Relaxed structures from a DFT study of B on Ge's site next to interstitial O in Ge (Fd-3m); at the measured lattice

They can include metastable forms, forms that only their symmetry keeps from distorting, and reference structures, such as a clean host or a free molecule. Many lattices were held, and may come from another functional. Learned potentials proposed many of the starting structures, and made any amorphous part.

A supercell with the defect (1 B, 215 Ge and 1 O atoms, charge -1), relaxed in r2SCAN:
217
Lattice="-16.9712 0.0001 0 -0.0001 16.9732 0 0 0 -16.9735" pbc="T T T"
Ge -2.011 9.302 -16.498
Ge -16.26 0.712 -16.263
Ge -10.571 0.742 -16.259
Ge -4.95 0.705 -16.27
Ge -13.438 3.546 -16.267
Ge -2.12 3.545 -16.276
Ge -7.768 3.554 -16.27
Ge -16.271 6.382 -16.27
Ge -10.619 6.377 -16.269
Ge -4.933 6.379 -16.282
Ge -13.482 9.212 -16.284
Ge -7.771 9.196 -16.275
Ge -10.606 12.025 -16.262
Ge -4.931 12.019 -16.268
Ge -7.771 14.848 -16.267
Ge -2.134 14.837 -16.287
Ge -13.355 14.931 -16.242
Ge -16.027 12.257 -16.04
Ge -12.013 2.138 -14.851
Ge -6.355 2.133 -14.858
Ge -0.706 2.13 -14.858
Ge -14.859 4.962 -14.863
Ge -9.192 4.966 -14.861
Ge -3.525 4.968 -14.86
Ge -12.049 7.797 -14.874
Ge -6.348 7.787 -14.862
Ge -0.732 7.852 -14.937
Ge -9.186 10.609 -14.856
Ge -3.471 10.575 -14.939
Ge -6.356 13.428 -14.863
Ge -9.173 16.276 -14.85
Ge -3.536 16.256 -14.866
Ge -11.993 13.455 -14.835
Ge -0.737 13.492 -14.798
Ge -14.835 16.287 -14.84
Ge -14.764 10.635 -14.75
Ge -2.117 0.698 -13.45
Ge -2.101 6.409 -13.476
Ge -16.273 9.2 -13.455
Ge -10.616 9.195 -13.452
Ge -4.912 9.21 -13.476
Ge -13.427 0.725 -13.425
Ge -7.763 0.716 -13.434
Ge -16.265 3.545 -13.441
Ge -4.936 3.544 -13.447
Ge -10.6 3.552 -13.437
Ge -13.445 6.372 -13.447
Ge -7.769 6.374 -13.449
Ge -13.365 12.046 -13.366
Ge -7.77 12.022 -13.439
Ge -2.135 12.002 -13.449
Ge -4.951 14.844 -13.444
Ge -16.25 14.877 -13.41
Ge -10.584 14.864 -13.424
Ge -14.847 2.14 -12.016
Ge -9.185 2.131 -12.025
Ge -3.526 2.12 -12.038
Ge -12.022 4.967 -12.029
Ge -6.358 4.954 -12.037
Ge -0.708 4.974 -12.045
Ge -14.857 7.79 -12.037
Ge -9.194 7.784 -12.041
Ge -3.529 7.786 -12.041
Ge -11.974 10.612 -11.983
Ge -6.344 10.604 -12.043
Ge -0.7 10.616 -12.029
Ge -14.837 13.448 -12.002
Ge -9.174 13.44 -12.014
Ge -3.537 13.425 -12.034
Ge -12.011 16.276 -12.013
Ge -6.349 16.268 -12.022
Ge -0.699 16.282 -12.01
Ge -16.255 0.714 -10.598
Ge -10.598 0.716 -10.599
Ge -4.934 0.707 -10.609
Ge -7.77 3.542 -10.613
Ge -2.115 3.54 -10.628
Ge -13.432 3.552 -10.602
Ge -16.263 6.371 -10.614
Ge -10.605 6.375 -10.614
Ge -4.946 6.369 -10.625
Ge -13.439 9.197 -10.612
Ge -7.778 9.197 -10.627
Ge -2.121 9.197 -10.617
Ge -16.261 12.023 -10.601
Ge -10.577 12.03 -10.577
Ge -4.951 12.018 -10.608
Ge -2.118 14.839 -10.618
Ge -13.428 14.861 -10.589
Ge -7.764 14.854 -10.598
Ge -12.022 2.128 -9.188
Ge -6.36 2.117 -9.201
Ge -0.711 2.118 -9.201
Ge -3.537 4.946 -9.213
Ge -14.851 4.962 -9.19
Ge -9.195 4.953 -9.202
Ge -12.025 7.784 -9.197
Ge -6.371 7.778 -9.213
Ge -0.709 7.782 -9.2
Ge -14.85 10.606 -9.187
Ge -9.176 10.605 -9.177
Ge -3.534 10.607 -9.196
Ge -12.016 13.437 -9.176
Ge -6.355 13.433 -9.182
Ge -0.709 13.432 -9.188
Ge -14.848 16.271 -9.175
Ge -9.187 16.265 -9.186
Ge -3.526 16.254 -9.198
Ge -13.432 0.71 -7.763
Ge -7.772 0.704 -7.774
Ge -2.116 0.688 -7.774
Ge -16.264 3.522 -7.791
Ge -10.608 3.54 -7.775
Ge -4.948 3.529 -7.787
Ge -13.439 6.376 -7.771
Ge -7.786 6.366 -7.786
Ge -2.127 6.354 -7.795
Ge -16.274 9.192 -7.773
Ge -10.623 9.198 -7.771
Ge -4.963 9.187 -7.795
Ge -13.441 12.019 -7.765
Ge -7.77 12.018 -7.761
Ge -2.122 12.012 -7.769
Ge -16.267 14.844 -7.767
Ge -4.936 14.844 -7.77
Ge -10.602 14.851 -7.762
Ge -14.852 2.124 -6.354
Ge -9.196 2.116 -6.365
Ge -3.538 2.106 -6.372
Ge -6.372 4.942 -6.375
Ge -0.712 4.927 -6.391
Ge -12.025 4.955 -6.362
Ge -14.855 7.786 -6.355
Ge -9.205 7.778 -6.369
Ge -3.555 7.765 -6.393
Ge -6.355 10.601 -6.356
Ge -0.714 10.599 -6.351
Ge -14.862 13.425 -6.352
Ge -9.192 13.43 -6.35
Ge -6.359 16.256 -6.363
Ge -12.043 10.601 -6.341
Ge -3.526 13.432 -6.349
Ge -0.71 16.245 -6.342
Ge -12.023 16.261 -6.35
Ge -2.127 3.52 -4.96
Ge -16.271 6.328 -4.986
Ge -4.963 6.353 -4.96
Ge -7.792 9.19 -4.954
Ge -2.154 9.163 -4.975
Ge -16.264 0.698 -4.941
Ge -10.606 0.7 -4.94
Ge -4.946 0.691 -4.946
Ge -13.438 3.542 -4.939
Ge -7.786 3.529 -4.949
Ge -10.621 6.371 -4.943
Ge -13.481 9.21 -4.904
Ge -16.272 12.014 -4.928
Ge -10.62 12.02 -4.938
Ge -4.938 12.006 -4.94
Ge -13.445 14.841 -4.943
Ge -7.77 14.84 -4.941
Ge -2.102 14.811 -4.903
Ge -0.741 7.71 -3.611
Ge -12.024 2.12 -3.533
Ge -6.371 2.106 -3.539
Ge -0.709 2.116 -3.536
Ge -9.203 4.95 -3.538
Ge -3.552 4.927 -3.55
Ge -14.854 4.961 -3.532
Ge -12.041 7.785 -3.531
Ge -6.379 7.771 -3.546
Ge -14.952 10.564 -3.464
Ge -9.199 10.607 -3.531
Ge -3.526 10.592 -3.534
Ge -12.049 13.418 -3.519
Ge -6.35 13.427 -3.532
Ge -0.735 13.353 -3.461
Ge -9.194 16.249 -3.532
Ge -3.529 16.249 -3.531
Ge -14.857 16.252 -3.525
Ge -13.438 0.704 -2.116
Ge -7.778 0.69 -2.118
Ge -2.12 0.697 -2.116
Ge -16.272 3.539 -2.123
Ge -10.621 3.545 -2.117
Ge -4.962 3.522 -2.126
Ge -2.15 6.343 -2.149
Ge -13.48 6.407 -2.104
Ge -7.79 6.361 -2.123
Ge -16.527 9.187 -2.117
Ge -10.624 9.198 -2.116
Ge -4.958 9.174 -2.141
Ge -13.482 12.007 -2.101
Ge -7.773 12.013 -2.119
Ge -16.271 14.832 -2.111
Ge -10.616 14.838 -2.119
Ge -4.915 14.813 -2.108
Ge -2.027 11.791 -2.018
B -0.756 10.459 -0.872
Ge -14.849 2.129 -0.71
Ge -9.173 2.144 -0.712
Ge -3.533 2.122 -0.711
Ge -12.042 4.975 -0.714
Ge -6.353 4.963 -0.712
Ge -0.711 4.965 -0.718
Ge -14.951 7.847 -0.748
Ge -9.198 7.788 -0.711
Ge -3.521 7.792 -0.724
Ge -12.035 10.618 -0.7
Ge -6.346 10.604 -0.714
Ge -9.187 13.435 -0.708
Ge -3.475 13.354 -0.743
Ge -14.753 13.55 -0.678
Ge -6.345 16.248 -0.713
Ge -11.968 16.314 -0.706
Ge -0.699 16.262 -0.7
O -16.677 11.107 -0.277
